Relaxed surfaces of IrAlSi6 (R-3m)

Miller indices refer to the conventional cell with roughly a = 3.9 Å, c = 64.2 Å. A slab's termination, or an adsorbate's site, needn't be the most stable one. Unless it was free, the lattice is the bulk crystal's, which may come from another functional.

A (01-12) slab (12 Al, 12 Ir and 72 Si atoms), relaxed in r2SCAN with the first 36 atoms held:
96
Lattice="7.9076 0 0 0 21.9802 0 0 0 24.5367" pbc="T T F"
Al 1.977 2.018 10.566
Al 5.931 2.018 10.566
Si 0 14.1 10.68
Si 3.954 14.1 10.68
Si 0 16.436 10.923
Si 3.954 16.436 10.923
Si 1.977 7.795 11.169
Si 5.931 7.795 11.169
Si 1.977 10.143 11.414
Si 5.931 10.143 11.414
Si 0 20.749 11.374
Si 3.954 20.749 11.374
Ir 0 1.21 11.629
Ir 3.954 1.21 11.629
Si 0 3.698 11.889
Si 3.954 3.698 11.889
Si 1.977 17.215 12.152
Si 5.931 17.215 12.152
Ir 1.977 19.703 12.412
Ir 5.931 19.703 12.412
Si 0 10.77 12.627
Si 3.954 10.77 12.627
Si 1.977 0.164 12.667
Si 5.931 0.164 12.667
Si 0 13.119 12.872
Si 3.954 13.119 12.872
Si 1.977 4.477 13.117
Si 5.931 4.477 13.117
Si 1.977 6.813 13.361
Si 5.931 6.813 13.361
Al 0 18.895 13.475
Al 3.954 18.895 13.475
Al 0 1.663 13.971
Al 3.954 1.663 13.971
Si 1.977 13.745 14.085
Si 5.931 13.745 14.085
Al 0.012 2.829 7.403
Si 1.318 14.504 7.446
Si 5.992 16.865 7.72
Si 3.242 8.12 7.912
Si 0.087 10.596 7.854
Si 6.938 14.818 8.093
Si 2.016 21.263 8.064
Si 5.893 21.264 8.053
Ir 2.023 1.626 8.191
Ir 5.898 1.632 8.182
Si 1.876 16.569 8.306
Si 0.948 8.568 8.445
Si 3.884 10.194 8.567
Si 2.005 3.984 8.701
Si 5.948 3.99 8.697
Si 3.96 17.645 8.821
Si 7.872 17.83 8.799
Ir 3.953 20.121 8.96
Ir 0.001 20.282 8.95
Si 7.906 0.714 9.145
Si 3.965 0.598 9.197
Si 6.034 10.98 9.204
Si 1.918 11.21 9.269
Si 5.911 13.319 9.517
Si 1.951 13.522 9.521
Si 0.027 4.809 9.727
Si 3.98 4.857 9.725
Si 0.001 7.127 10.006
Si 3.93 7.176 9.989
Al 1.95 19.278 10.016
Al 5.956 19.281 10.022
Si 2.011 16.069 14.332
Si 5.978 16.068 14.35
Si 3.939 7.52 14.545
Si 0.02 7.341 14.551
Si 7.828 9.656 14.768
Si 4.025 9.882 14.832
Si 1.986 20.31 14.808
Si 5.933 20.315 14.79
Si 2.018 3.207 15.006
Ir 5.937 0.746 15.075
Ir 1.971 0.731 15.185
Si 5.938 3.26 15.317
Si 0.042 16.97 15.299
Si 3.985 16.967 15.28
Si 1.883 10.679 15.469
Si 6.865 12.284 15.617
Ir 0.002 19.275 15.982
Ir 3.968 19.265 15.976
Si 3.988 21.656 16.03
Si 7.882 21.651 16.018
Si 2.946 6.02 16.067
Si 1.247 12.754 16.121
Si 5.995 10.253 16.195
Si 0.177 3.995 16.394
Si 3.803 3.885 16.491
Si 0.697 6.28 16.551
Al 1.986 18.85 17.162
Al 5.937 18.83 17.17
Al 1.877 2.3 17.284

A (0 1 -1 11) slab (16 Al, 16 Ir and 96 Si atoms), relaxed in r2SCAN with the first 50 atoms held:
128
Lattice="7.9076 0 0 1.9769 25.21 0 0 0 26.2677" pbc="T T F"
Si 3.954 24.869 10.921
Si 7.908 24.869 10.921
Si 3.954 11.364 11.061
Si 7.908 11.364 11.061
Si 1.977 18.866 11.421
Si 5.931 18.866 11.421
Si 3.954 7.53 11.492
Si 7.908 7.53 11.492
Si 3.954 3.696 11.923
Si 7.908 3.696 11.923
Ir 3.954 17.489 11.947
Ir 7.908 17.489 11.947
Al 3.954 22.164 11.999
Al 7.908 22.164 11.999
Si 3.954 13.4 12.231
Si 7.908 13.4 12.231
Si 1.977 25.083 12.36
Si 5.931 25.083 12.36
Al 1.977 16.319 12.591
Al 5.931 16.319 12.591
Ir 1.977 20.994 12.644
Ir 5.931 20.994 12.644
Si 3.954 9.578 12.668
Si 7.908 9.578 12.668
Si 3.954 5.743 13.098
Si 7.908 5.743 13.098
Si 3.954 19.617 13.169
Si 7.908 19.617 13.169
Si 3.954 1.91 13.529
Si 7.908 1.91 13.529
Si 1.977 13.614 13.67
Si 5.931 13.614 13.67
Si 1.977 23.164 13.89
Si 5.931 23.164 13.89
Si 1.977 9.658 14.031
Si 5.931 9.658 14.031
Si 3.954 17.161 14.391
Si 7.908 17.161 14.391
Si 1.977 5.825 14.461
Si 5.931 5.825 14.461
Si 1.977 1.99 14.892
Si 5.931 1.99 14.892
Ir 1.977 15.784 14.916
Ir 5.931 15.784 14.916
Al 1.977 20.459 14.969
Al 5.931 20.459 14.969
Si 1.977 11.695 15.2
Si 5.931 11.695 15.2
Si 3.954 23.378 15.329
Si 7.908 23.378 15.329
Si 7.886 8.322 7.26
Si 3.949 5.837 7.568
Si 5.915 17.031 7.923
Si 2.016 17.114 7.854
Si 3.958 1.238 7.972
Si 3.949 8.135 7.988
Si 7.902 6.192 8.215
Si 6.646 13.03 8.353
Si 1.859 9.059 8.547
Si 7.913 1.002 8.627
Si 6.026 9.071 8.577
Si 3.986 20.553 8.683
Si 7.888 20.58 8.667
Al 5.932 24.104 8.727
Si 8.901 13.121 8.797
Al 1.985 23.801 8.877
Si 2.074 5.427 9
Si 5.824 5.423 8.999
Ir 5.955 19.181 9.036
Ir 1.968 19.299 9.051
Si 5.965 15.095 9.278
Si 1.931 15.222 9.275
Si 2.119 1.589 9.442
Si 5.799 1.587 9.442
Al 7.957 17.699 9.397
Al 3.93 17.78 9.426
Si 1.955 11.156 9.688
Si 5.969 11.184 9.687
Ir 4.05 22.719 9.662
Ir 7.821 22.73 9.659
Si 1.975 7.42 10.248
Si 5.938 21.287 10.181
Si 1.979 21.437 10.168
Si 5.931 7.412 10.251
Si 1.986 3.632 10.571
Si 5.921 3.63 10.57
Si 3.943 15.26 10.723
Si 7.88 15.328 10.809
Si 5.942 7.936 15.642
Al 3.954 14.524 15.639
Al 7.908 14.526 15.636
Si 1.977 7.918 15.693
Ir 3.955 19.232 15.69
Ir 7.907 19.234 15.695
Si 5.86 4.014 16.031
Si 2.032 4.1 16.079
Si 1.976 17.819 16.275
Si 5.933 17.821 16.273
Si 1.876 0.205 16.476
Si 6.028 0.207 16.474
Si 3.955 11.884 16.494
Si 7.909 11.891 16.481
Si 3.939 21.429 16.788
Si 7.92 21.43 16.786
Si 7.844 4.654 17.041
Si 7.882 8.226 17.042
Si 3.959 8.263 17.044
Si 5.93 24.738 17.289
Si 1.98 15.124 17.423
Si 5.931 15.117 17.429
Si 1.976 22.562 17.444
Si 3.993 4.178 17.478
Si 5.929 22.435 17.592
Si 4.856 6.266 17.804
Si 1.975 24.903 17.872
Ir 3.953 13.864 17.958
Ir 7.911 13.869 17.955
Al 3.951 18.574 18.059
Al 7.912 18.578 18.063
Si 7.161 6.371 18.338
Si 3.981 10.36 18.304
Si 7.913 10.356 18.274
Al 1.988 11.973 18.483
Al 5.945 12.006 18.497
Ir 1.978 17.18 18.632
Ir 5.932 17.185 18.624
Si 3.958 15.954 19.074
Si 7.906 15.956 19.075
